Relaxed point defects in ZrGa3 (I4/mmm)

Each is one defect in a periodic cell, named by the atoms that it adds and removes. Nearby atoms may have rearranged, and its site needn't be the most stable one. Unless it was free, the lattice is the bulk crystal's, which may come from another functional.

One interstitial H atom (Ga36HZr12), relaxed in r2SCAN with the lattice free:
49
Lattice="2.011 -2.01 -12.8691 -10.0078 2.0255 12.874 -12.0344 12.0315 25.7476" pbc="T T T"
Zr -4 -0.006 -4.171
Zr 0.004 -0.013 -4.169
Ga -2.003 1.993 -4.215
Ga -5.997 -0.009 -2.119
Ga -2.002 -0.002 -2.123
Ga -3.996 1.997 -2.115
Zr -4.006 0.003 -0.025
Zr -0.006 -0.004 -0.037
Ga -2.01 1.999 0.02
Ga -4.013 1.998 2.093
Zr -4.01 3.998 4.12
Ga -6.011 2.008 4.259
Ga -2.005 1.994 4.253
Ga -4.01 2.05 6.419
Ga -5.985 4.014 6.424
Ga -8.017 2.14 6.465
Ga -8.031 5.888 6.474
Ga -8.013 4.01 8.733
Zr -10.012 6.015 8.703
Zr -6.016 6.004 8.71
Ga -8.018 8.007 8.651
Ga -10.016 4.018 10.751
Ga -12.015 6.012 10.759
Ga -8.017 6.019 10.757
Ga -10.009 8.012 10.754
Zr -10.02 6.021 12.848
Ga -8.017 4.018 12.87
Zr -6.024 6.013 12.854
Ga -8.025 8.014 12.896
Ga -10.02 4.02 14.964
Ga -12.017 6.027 14.967
Ga -8.024 6.014 14.963
Ga -10.03 8.022 14.963
Zr -10.021 6.027 17.001
Zr -10.024 10.011 17.001
Ga -12.027 8.025 17.13
Ga -8.023 8.011 17.111
H -9.916 9.892 18.931
Ga -12.065 6.025 19.293
Ga -14.032 7.998 19.297
Ga -15.904 10.045 19.349
Ga -12.16 10.031 19.34
Ga -14.028 10.027 21.607
Ga -16.038 10.032 23.63
Ga -14.037 10.031 25.743
Ga -16.035 10.038 27.837
Ga -18.042 12.044 27.837
Ga -14.039 12.034 27.838
Zr -16.046 12.035 29.876
